Relaxed crystal structures

GdClF2 (Cmcm), relaxed in r2SCAN:
{"group": "Cmcm", "cell": {"a": 3.798, "b": 9.931, "c": 6.955}, "sites": [["Gd", "4c", 0, 0.238, 0.25], ["Cl", "4c", 0, 0.9535, 0.25], ["F", "8f", 0, 0.3199, 0.5668]]}

Gd(OH)S (P21/m), relaxed in r2SCAN:
{"group": "P2_1/m", "cell": {"a": 5.504, "b": 3.983, "c": 6.416, "beta": 113.61}, "sites": [["Gd", "2e", 0.1498, 0.25, 0.2865], ["O", "2e", 0.8178, 0.25, 0.9101], ["H", "2e", 0.6356, 0.25, 0.8955], ["S", "2e", 0.6939, 0.25, 0.3697]]}

Gd(OH)S (Pnma), relaxed in r2SCAN:
{"group": "Pnma", "cell": {"a": 6.573, "b": 3.753, "c": 9.237}, "sites": [["Gd", "4c", 0.2115, 0.25, 0.1082], ["O", "4c", 0.8633, 0.25, 0.032], ["H", "4c", 0.7442, 0.25, 0.0944], ["S", "4c", 0.4651, 0.25, 0.8228]]}
